Relaxed structures: Fm-3m TiN(100) on Cmcm NbB(001)

8 cells of TiN(100) on 5 of NbB(001), with [010] along [010]; the film is strained by +3.1% and −2.8% in the plane and +0.3% along its normal. The learned potential PET-MAD placed the film on the substrate, for up to three pairs of terminations. DFT then relaxed up to 6 Å on each side of the interface, with the rest of the substrate held and the rest of the film rigid, and the same atoms of each slab alone.

The interface (40 B, 48 N, 40 Nb and 48 Ti atoms), relaxed in r2SCAN+rVV10:
176
Lattice="0 8.7249 0 -8.2306 4.3624 0 0 0 38.4" pbc="T T F"
Nb 0.001 1.194 7.188
Nb -4.938 5.556 7.188
Nb -1.646 5.556 7.188
Nb -6.584 9.918 7.188
Nb -3.292 9.918 7.188
B -6.584 3.954 7.269
B -3.291 3.954 7.269
B -8.23 8.316 7.269
B -4.938 8.316 7.269
B -1.645 8.316 7.269
Nb -4.938 3.082 8.694
Nb -1.646 3.082 8.694
Nb -6.584 7.444 8.694
Nb -3.292 7.444 8.694
Nb 0 7.444 8.694
B -6.585 4.902 8.765
B -3.293 4.902 8.765
B -0.001 4.902 8.765
B -4.939 9.265 8.765
B -1.647 9.265 8.765
Nb 0 1.273 10.316
B -6.585 3.857 10.334
B -3.293 3.857 10.334
B -0.001 3.857 10.334
Nb -4.939 5.636 10.316
Nb -1.646 5.636 10.316
B -4.939 8.219 10.334
B -1.647 8.219 10.334
Nb -6.585 9.998 10.316
Nb -3.292 9.998 10.316
Nb -4.938 3.094 11.908
Nb -1.646 3.094 11.908
B -6.585 4.875 11.908
B -3.292 4.875 11.908
B 0 4.875 11.908
Nb -6.584 7.457 11.908
Nb -3.292 7.457 11.908
Nb 0 7.457 11.908
B -4.938 9.238 11.908
B -1.646 9.238 11.908
Nb 0.001 1.277 13.491
B -6.588 3.863 13.491
B -3.297 3.865 13.488
B -0.004 3.863 13.481
Nb -4.941 5.64 13.492
Nb -1.65 5.64 13.482
B -4.944 8.224 13.481
B -1.649 8.227 13.49
Nb -6.585 10.002 13.477
Nb -3.291 10 13.486
B -0.009 4.888 15.044
Nb -4.949 3.113 15.074
Nb -1.66 3.108 15.069
B -6.593 4.873 15.074
B -3.313 4.886 15.061
Nb -6.594 7.469 15.088
Nb -3.301 7.474 15.068
Nb -0.011 7.477 15.074
B -4.942 9.249 15.051
B -1.642 9.245 15.066
B -0.026 3.898 16.598
B -4.945 8.232 16.616
Nb -6.586 10.045 16.639
B -6.592 3.797 16.683
B -3.296 3.827 16.661
Nb -8.211 5.62 16.712
Nb -4.991 5.633 16.718
Nb -1.693 5.661 16.661
B -1.66 8.176 16.675
Nb -3.256 10.007 16.684
B -3.307 4.862 18.11
B -0.024 4.935 18.056
B -1.647 9.194 18.145
B -4.942 9.262 18.065
Nb -1.522 3.131 18.192
B -6.603 4.759 18.233
Nb -3.434 7.452 18.225
Nb -6.652 7.622 18.18
Nb -4.875 3.084 18.28
Nb -0.051 7.444 18.294
Ti -0.328 0.944 20.064
Ti -4.366 5.254 20.126
Ti -4.489 9.476 20.283
N -0.334 2.987 20.385
Ti -0.288 5.085 20.376
N -4.485 2.992 20.497
N -4.353 7.346 20.491
N -0.268 7.367 20.499
Ti -2.474 2.95 20.701
N -2.363 5.194 20.736
Ti -2.286 7.447 20.687
N -6.485 9.444 20.683
N -2.362 9.577 20.745
Ti -6.495 11.944 20.667
N -6.479 5.225 20.76
Ti -6.42 7.25 20.815
Ti -4.457 3.005 22.725
N -2.381 3.005 22.721
Ti -0.328 3.002 22.737
Ti -2.385 5.191 22.694
N -0.307 5.163 22.691
Ti -4.387 7.362 22.746
N -2.35 7.369 22.719
Ti -0.29 7.361 22.715
N -4.428 9.541 22.714
Ti -2.358 9.544 22.746
Ti -6.477 9.557 22.688
N -6.488 11.726 22.708
N -0.312 0.838 22.766
Ti -6.487 5.167 22.793
N -4.419 5.191 22.756
N -6.482 7.365 22.764
N -4.429 3.004 24.848
Ti -2.374 2.993 24.83
Ti -6.483 7.343 24.829
Ti -2.366 7.379 24.83
N -0.312 7.371 24.847
N -6.487 9.556 24.846
Ti -6.487 11.745 24.823
Ti -0.321 0.83 24.876
N -0.317 3.007 24.853
N -6.484 5.181 24.876
Ti -4.414 5.193 24.875
N -2.363 5.185 24.855
Ti -0.31 5.183 24.852
N -4.422 7.367 24.86
Ti -4.435 9.542 24.862
N -2.377 9.551 24.863
N -0.312 0.824 26.949
N -2.37 3.005 26.949
N -4.427 5.186 26.949
N -0.312 5.186 26.949
N -6.485 7.367 26.949
N -2.37 7.367 26.949
N -4.427 9.549 26.949
N -6.485 11.73 26.949
Ti -4.428 3.006 26.979
Ti -0.313 3.006 26.979
Ti -6.486 5.187 26.979
Ti -2.371 5.187 26.979
Ti -4.428 7.368 26.979
Ti -0.313 7.368 26.979
Ti -6.486 9.549 26.979
Ti -2.371 9.549 26.979
Ti -0.314 0.823 29.06
N -4.428 3.004 29.081
Ti -2.372 3.005 29.06
N -0.313 3.004 29.081
N -6.486 5.185 29.081
Ti -4.43 5.186 29.06
N -2.37 5.185 29.081
Ti -0.314 5.186 29.06
Ti -6.487 7.367 29.06
N -4.428 7.367 29.081
Ti -2.372 7.367 29.06
N -0.313 7.367 29.081
N -6.486 9.548 29.081
Ti -4.43 9.548 29.06
N -2.37 9.548 29.081
Ti -6.487 11.729 29.06
Ti -4.428 3.003 31.061
Ti -0.312 3.003 31.061
Ti -6.485 5.184 31.061
Ti -2.37 5.184 31.061
Ti -4.428 7.365 31.061
Ti -0.312 7.365 31.061
Ti -6.485 9.546 31.061
Ti -2.37 9.546 31.061
N -0.311 0.826 31.247
N -2.369 3.007 31.247
N -4.427 5.189 31.247
N -0.311 5.189 31.247
N -6.484 7.37 31.247
N -2.369 7.37 31.247
N -4.427 9.551 31.247
N -6.484 11.732 31.247

The strained slab of Fm-3m TiN(100) alone (48 N and 48 Ti atoms), relaxed in r2SCAN+rVV10:
96
Lattice="0 8.7249 0 -8.2306 4.3624 0 0 0 24" pbc="T T F"
N -4.476 3.031 6.689
N -0.361 3.031 6.689
N -6.534 5.212 6.689
N -2.419 5.212 6.689
N -4.476 7.393 6.689
N -0.361 7.393 6.689
N -6.534 9.574 6.689
N -2.419 9.574 6.689
Ti -0.361 0.849 6.862
Ti -2.419 3.03 6.862
Ti -4.477 5.211 6.862
Ti -0.361 5.212 6.862
Ti -6.534 7.393 6.862
Ti -2.419 7.393 6.862
Ti -4.476 9.575 6.862
Ti -6.534 11.755 6.862
N -0.361 0.849 8.83
N -2.419 3.031 8.83
N -4.476 5.211 8.83
N -0.361 5.212 8.83
N -6.534 7.393 8.83
N -2.419 7.393 8.83
N -4.476 9.575 8.83
N -6.534 11.755 8.831
Ti -4.476 3.03 8.882
Ti -0.361 3.029 8.882
Ti -6.534 5.214 8.882
Ti -2.419 5.213 8.882
Ti -4.477 7.394 8.882
Ti -0.361 7.395 8.882
Ti -6.534 9.572 8.882
Ti -2.419 9.574 8.882
Ti -0.361 0.849 10.926
Ti -2.419 3.033 10.926
Ti -4.476 5.21 10.926
Ti -0.361 5.213 10.926
Ti -6.534 7.394 10.926
Ti -2.419 7.392 10.926
Ti -4.476 9.576 10.926
Ti -6.534 11.755 10.926
N -4.476 3.031 10.977
N -0.361 3.031 10.977
N -6.534 5.213 10.977
N -2.419 5.212 10.977
N -4.477 7.394 10.977
N -0.361 7.394 10.977
N -6.534 9.575 10.977
N -2.419 9.575 10.977
N -0.361 0.849 13.044
N -2.418 3.03 13.044
N -4.476 5.212 13.044
N -0.361 5.212 13.044
N -6.534 7.393 13.044
N -2.418 7.393 13.044
N -4.476 9.574 13.044
N -6.534 11.755 13.044
Ti -4.477 3.031 13.074
Ti -0.362 3.031 13.074
Ti -6.535 5.212 13.074
Ti -2.419 5.212 13.074
Ti -4.477 7.393 13.074
Ti -0.362 7.394 13.074
Ti -6.535 9.575 13.074
Ti -2.419 9.575 13.074
Ti -0.363 0.849 15.155
N -4.477 3.03 15.176
Ti -2.421 3.03 15.155
N -0.361 3.03 15.176
N -6.534 5.211 15.176
Ti -4.478 5.211 15.155
N -2.419 5.211 15.176
Ti -0.363 5.211 15.155
Ti -6.536 7.392 15.155
N -4.477 7.392 15.176
Ti -2.421 7.392 15.155
N -0.361 7.392 15.176
N -6.534 9.573 15.176
Ti -4.478 9.573 15.155
N -2.419 9.573 15.176
Ti -6.536 11.755 15.155
Ti -4.476 3.028 17.156
Ti -0.361 3.028 17.156
Ti -6.534 5.209 17.156
Ti -2.419 5.209 17.156
Ti -4.476 7.391 17.156
Ti -0.361 7.39 17.156
Ti -6.534 9.572 17.156
Ti -2.419 9.572 17.156
N -0.36 0.851 17.342
N -2.418 3.033 17.342
N -4.475 5.214 17.342
N -0.36 5.214 17.342
N -6.533 7.395 17.342
N -2.418 7.395 17.342
N -4.475 9.576 17.342
N -6.533 11.758 17.342
